Relaxed structures from a DFT study of atomic C adsorbed on Ru(0001) precovered with 9.8 CO per nm²

They can include metastable forms and reference structures, such as a clean host or a free molecule. Learned potentials proposed many of the starting structures, and made any amorphous part.

A slab (C11O10Ru64), relaxed in rev-vdW-DF2 with the first 32 atoms held:
85
Lattice="10.8425 0 0 -5.4212 9.3898 0 0 0 22.5" pbc="T T F"
Ru 0 1.565 6
Ru 2.711 1.565 6
Ru 5.421 1.565 6
Ru 8.132 1.565 6
Ru -1.355 3.912 6
Ru 1.355 3.912 6
Ru 4.066 3.912 6
Ru 6.777 3.912 6
Ru -2.711 6.26 6
Ru 0 6.26 6
Ru 2.711 6.26 6
Ru 5.421 6.26 6
Ru -4.066 8.607 6
Ru -1.355 8.607 6
Ru 1.355 8.607 6
Ru 4.066 8.607 6
Ru 1.355 0.783 8.138
Ru 4.066 0.783 8.138
Ru 6.777 0.783 8.138
Ru 9.487 0.783 8.138
Ru 0 3.13 8.138
Ru 2.711 3.13 8.138
Ru 5.421 3.13 8.138
Ru 8.132 3.13 8.138
Ru -1.355 5.477 8.138
Ru 1.355 5.477 8.138
Ru 4.066 5.477 8.138
Ru 6.777 5.477 8.138
Ru -2.711 7.825 8.138
Ru 0 7.825 8.138
Ru 2.711 7.825 8.138
Ru 5.421 7.825 8.138
Ru 8.142 1.544 10.249
Ru 0.005 1.559 10.243
Ru 5.424 1.566 10.235
Ru -2.705 6.253 10.238
Ru 2.719 6.254 10.237
Ru 1.372 8.609 10.244
Ru 4.055 8.618 10.249
Ru 2.714 1.554 10.253
Ru -1.344 3.917 10.261
Ru 1.351 3.911 10.252
Ru 4.086 3.917 10.26
Ru 6.769 3.908 10.265
Ru 0.003 6.241 10.257
Ru 5.418 6.249 10.262
Ru -4.052 8.609 10.261
Ru -1.366 8.616 10.257
Ru 0.006 7.826 12.336
Ru 1.374 0.772 12.428
Ru 4.055 0.777 12.442
Ru 6.802 0.769 12.435
Ru 9.476 0.775 12.388
Ru 0 3.141 12.423
Ru 2.75 3.147 12.37
Ru 8.117 3.111 12.36
Ru 5.421 3.156 12.359
Ru -1.291 5.43 12.422
Ru 6.694 5.428 12.37
Ru 1.35 5.465 12.443
Ru 4.092 5.46 12.36
Ru 2.717 7.846 12.43
Ru 5.401 7.816 12.358
Ru -2.714 7.894 12.417
C -2.735 6.238 13.387
C 5.444 1.435 13.878
C 0.081 1.597 13.881
C 2.604 6.322 13.878
C 2.704 0.16 13.964
C 0.141 4.629 13.961
C 2.576 9.325 13.957
C 2.838 3.202 14.288
C 8.082 3.185 14.282
C -0.079 7.779 14.264
C 5.44 7.751 14.281
O 5.444 1.661 15.04
O 2.804 6.232 15.041
O 2.705 0.063 15.138
O -0.025 1.55 15.057
O 0.058 4.652 15.137
O 2.67 9.363 15.129
O 2.867 3.222 15.435
O 8.075 3.226 15.429
O 5.47 7.725 15.427
O -0.12 7.757 15.41

A slab (C11O10Ru64), relaxed in rev-vdW-DF2 with the first 32 atoms held:
85
Lattice="10.8425 0 0 -5.4212 9.3898 0 0 0 22.5" pbc="T T F"
Ru 0 1.565 6
Ru 2.711 1.565 6
Ru 5.421 1.565 6
Ru 8.132 1.565 6
Ru -1.355 3.912 6
Ru 1.355 3.912 6
Ru 4.066 3.912 6
Ru 6.777 3.912 6
Ru -2.711 6.26 6
Ru 0 6.26 6
Ru 2.711 6.26 6
Ru 5.421 6.26 6
Ru -4.066 8.607 6
Ru -1.355 8.607 6
Ru 1.355 8.607 6
Ru 4.066 8.607 6
Ru 1.355 0.783 8.138
Ru 4.066 0.783 8.138
Ru 6.777 0.783 8.138
Ru 9.487 0.783 8.138
Ru 0 3.13 8.138
Ru 2.711 3.13 8.138
Ru 5.421 3.13 8.138
Ru 8.132 3.13 8.138
Ru -1.355 5.477 8.138
Ru 1.355 5.477 8.138
Ru 4.066 5.477 8.138
Ru 6.777 5.477 8.138
Ru -2.711 7.825 8.138
Ru 0 7.825 8.138
Ru 2.711 7.825 8.138
Ru 5.421 7.825 8.138
Ru -0.001 1.558 10.238
Ru 2.717 1.567 10.243
Ru 5.429 1.56 10.237
Ru 2.718 6.249 10.24
Ru -2.706 6.267 10.228
Ru 1.367 8.626 10.244
Ru 4.063 8.625 10.245
Ru 8.138 1.548 10.252
Ru -1.345 3.916 10.272
Ru 1.345 3.928 10.264
Ru 4.086 3.929 10.26
Ru 6.777 3.919 10.269
Ru 5.415 6.25 10.261
Ru 0.016 6.251 10.263
Ru -4.057 8.613 10.26
Ru -1.356 8.615 10.261
Ru 1.375 0.789 12.424
Ru 4.053 0.788 12.429
Ru 6.788 0.789 12.352
Ru 9.474 0.785 12.352
Ru 8.133 3.079 12.375
Ru 2.717 3.179 12.367
Ru -1.282 5.456 12.414
Ru 1.366 5.492 12.359
Ru 4.064 5.489 12.359
Ru 6.708 5.456 12.412
Ru 0.029 7.848 12.371
Ru 5.396 7.843 12.371
Ru -2.709 7.904 12.408
Ru 2.712 7.851 12.409
Ru 0.004 3.155 12.451
Ru 5.424 3.152 12.45
C -2.704 6.26 13.4
C 0.088 1.582 13.864
C 5.356 1.586 13.869
C -0.03 4.542 13.942
C 5.457 4.545 13.941
C 2.71 0.21 13.959
C 8.135 3.042 14.297
C 2.713 3.269 14.286
C -0.164 7.784 14.281
C 5.582 7.778 14.282
C 2.707 8.056 14.301
O -0.118 1.461 15.026
O 5.537 1.467 15.034
O 2.711 0.137 15.135
O 0.08 4.726 15.101
O 5.352 4.723 15.102
O 8.135 3.043 15.445
O 2.711 3.297 15.434
O -0.295 7.743 15.421
O 5.709 7.739 15.422
O 2.707 8.188 15.446

A slab (C11O10Ru64), relaxed in rev-vdW-DF2 with the first 32 atoms held:
85
Lattice="10.8425 0 0 -5.4212 9.3898 0 0 0 22.5" pbc="T T F"
Ru 0 1.565 6
Ru 2.711 1.565 6
Ru 5.421 1.565 6
Ru 8.132 1.565 6
Ru -1.355 3.912 6
Ru 1.355 3.912 6
Ru 4.066 3.912 6
Ru 6.777 3.912 6
Ru -2.711 6.26 6
Ru 0 6.26 6
Ru 2.711 6.26 6
Ru 5.421 6.26 6
Ru -4.066 8.607 6
Ru -1.355 8.607 6
Ru 1.355 8.607 6
Ru 4.066 8.607 6
Ru 1.355 0.783 8.138
Ru 4.066 0.783 8.138
Ru 6.777 0.783 8.138
Ru 9.487 0.783 8.138
Ru 0 3.13 8.138
Ru 2.711 3.13 8.138
Ru 5.421 3.13 8.138
Ru 8.132 3.13 8.138
Ru -1.355 5.477 8.138
Ru 1.355 5.477 8.138
Ru 4.066 5.477 8.138
Ru 6.777 5.477 8.138
Ru -2.711 7.825 8.138
Ru 0 7.825 8.138
Ru 2.711 7.825 8.138
Ru 5.421 7.825 8.138
Ru 0.011 1.563 10.24
Ru 5.427 1.561 10.234
Ru -2.702 6.255 10.238
Ru 2.718 6.252 10.245
Ru 1.375 8.613 10.25
Ru 4.055 8.613 10.24
Ru 8.136 1.545 10.251
Ru 2.72 1.552 10.253
Ru -1.337 3.907 10.262
Ru 1.348 3.916 10.263
Ru 4.081 3.91 10.252
Ru 6.77 3.914 10.262
Ru 0.014 6.246 10.262
Ru 5.428 6.242 10.255
Ru -4.048 8.611 10.256
Ru -1.36 8.613 10.262
Ru 5.411 7.829 12.334
Ru 1.378 0.775 12.448
Ru 4.058 0.773 12.418
Ru 6.802 0.765 12.428
Ru 9.475 0.763 12.423
Ru 2.69 3.141 12.372
Ru 5.425 3.14 12.417
Ru 8.154 3.118 12.356
Ru 0.006 3.157 12.359
Ru -1.27 5.428 12.373
Ru 6.724 5.433 12.416
Ru 1.333 5.457 12.362
Ru 4.083 5.46 12.448
Ru 0.024 7.812 12.356
Ru 2.718 7.838 12.41
Ru -2.699 7.891 12.414
C -2.675 6.239 13.393
C 0.013 1.437 13.872
C 5.449 1.55 13.888
C 2.823 6.301 13.866
C 2.685 0.147 13.962
C 8.087 0.084 13.954
C 5.284 4.642 13.961
C 2.609 3.188 14.29
C 8.197 3.222 14.278
C -0.032 7.739 14.279
C 5.455 7.803 14.263
O -0.025 1.667 15.032
O 2.609 6.241 15.028
O 8.125 0.025 15.13
O 2.723 0.053 15.136
O 5.427 1.563 15.069
O 5.38 4.654 15.135
O 2.577 3.208 15.437
O 8.208 3.279 15.424
O -0.07 7.71 15.425
O 5.475 7.791 15.409

A slab (C11O10Ru64), relaxed in rev-vdW-DF2 with the first 32 atoms held:
85
Lattice="10.8425 0 0 -5.4212 9.3898 0 0 0 22.5" pbc="T T F"
Ru 0 1.565 6
Ru 2.711 1.565 6
Ru 5.421 1.565 6
Ru 8.132 1.565 6
Ru -1.355 3.912 6
Ru 1.355 3.912 6
Ru 4.066 3.912 6
Ru 6.777 3.912 6
Ru -2.711 6.26 6
Ru 0 6.26 6
Ru 2.711 6.26 6
Ru 5.421 6.26 6
Ru -4.066 8.607 6
Ru -1.355 8.607 6
Ru 1.355 8.607 6
Ru 4.066 8.607 6
Ru 1.355 0.783 8.138
Ru 4.066 0.783 8.138
Ru 6.777 0.783 8.138
Ru 9.487 0.783 8.138
Ru 0 3.13 8.138
Ru 2.711 3.13 8.138
Ru 5.421 3.13 8.138
Ru 8.132 3.13 8.138
Ru -1.355 5.477 8.138
Ru 1.355 5.477 8.138
Ru 4.066 5.477 8.138
Ru 6.777 5.477 8.138
Ru -2.711 7.825 8.138
Ru 0 7.825 8.138
Ru 2.711 7.825 8.138
Ru 5.421 7.825 8.138
Ru -1.35 3.896 10.24
Ru 1.363 3.908 10.239
Ru 6.779 3.904 10.241
Ru -2.718 6.264 10.242
Ru 0.017 6.263 10.24
Ru -1.347 8.609 10.24
Ru 4.073 8.603 10.239
Ru -0.005 1.57 10.263
Ru 2.729 1.568 10.255
Ru 5.412 1.57 10.255
Ru 8.144 1.57 10.261
Ru 4.073 3.895 10.255
Ru 2.704 6.262 10.262
Ru 5.436 6.262 10.264
Ru -4.06 8.593 10.264
Ru 1.357 8.594 10.262
Ru -1.351 5.474 12.332
Ru 1.397 0.804 12.362
Ru 4.069 0.821 12.352
Ru 6.742 0.803 12.362
Ru 9.488 0.853 12.413
Ru -0.01 3.125 12.436
Ru 2.744 3.111 12.355
Ru 5.389 3.108 12.352
Ru 8.151 3.124 12.432
Ru 4.067 5.431 12.361
Ru 1.355 5.487 12.434
Ru 6.785 5.486 12.434
Ru -2.715 7.812 12.435
Ru 0.015 7.81 12.433
Ru 2.65 7.787 12.413
Ru 5.494 7.783 12.42
C 4.076 8.601 13.4
C 1.302 3.94 13.867
C 6.854 3.949 13.866
C -1.343 8.521 13.867
C -1.342 2.45 13.958
C -3.973 6.989 13.959
C 1.266 6.988 13.958
C 1.402 0.802 14.285
C 6.743 0.799 14.285
C 4.075 5.43 14.284
C -1.346 5.47 14.262
O 1.481 3.839 15.034
O 6.655 3.834 15.028
O -1.347 8.752 15.028
O -1.347 2.376 15.135
O -4.027 7.019 15.136
O 1.333 7.022 15.134
O 1.392 0.796 15.432
O 6.757 0.786 15.432
O 4.082 5.444 15.431
O -1.344 5.467 15.409
